Relaxed structures: P-3m1 SnSe2(0001) on P-3m1 La2O3(0001)

1 cell of SnSe2(0001) on 1 of La2O3(0001), with [1-210] along [11-20]; the film is strained by +2.3% and +2.3% in the plane and −2.1% along its normal. The learned potential PET-MAD placed the film on the substrate, for up to three pairs of terminations. DFT then relaxed up to 6 Å on each side of the interface, with the rest of the substrate held and the rest of the film rigid, and the same atoms of each slab alone.

The interface (6 La, 9 O, 8 Se and 4 Sn atoms), relaxed in r2SCAN+rVV10:
27
Lattice="3.9241 0 0 -1.9621 3.3984 0 0 0 53.76" pbc="T T F"
O -0.001 2.262 6.663
La 1.959 1.127 7.291
O 0.003 0.007 8.826
La -0.003 2.263 10.32
O 1.964 1.134 10.993
O 0 2.266 12.759
La 1.962 1.133 13.417
O 0 0 14.908
La 0 2.266 16.399
O 1.962 1.133 17.057
O 0.001 2.265 18.841
La 1.963 1.132 19.499
O -1.96 3.397 20.979
La 0.003 2.263 22.48
O 1.965 1.13 23.091
Se 0.015 2.259 25.86
Sn 1.977 1.126 27.388
Se -1.946 3.391 28.928
Se 0.009 2.26 31.896
Sn 1.971 1.127 33.442
Se -1.953 3.393 34.988
Se 0.009 2.26 37.985
Sn 1.971 1.127 39.53
Se -1.953 3.393 41.077
Se 0.01 2.255 44.022
Sn 1.972 1.129 45.567
Se -1.955 3.397 47.107

The strained slab of P-3m1 SnSe2(0001) alone (8 Se and 4 Sn atoms), relaxed in r2SCAN+rVV10:
12
Lattice="3.9241 0 0 -1.9621 3.3984 0 0 0 34.56" pbc="T T F"
Se 0.024 2.261 6.651
Sn 1.988 1.126 8.188
Se -1.938 3.391 9.733
Se 0.016 2.254 12.698
Sn 1.978 1.121 14.244
Se -1.947 3.386 15.79
Se 0.016 2.254 18.786
Sn 1.978 1.121 20.332
Se -1.947 3.386 21.878
Se 0.016 2.249 24.824
Sn 1.978 1.123 26.369
Se -1.949 3.39 27.909
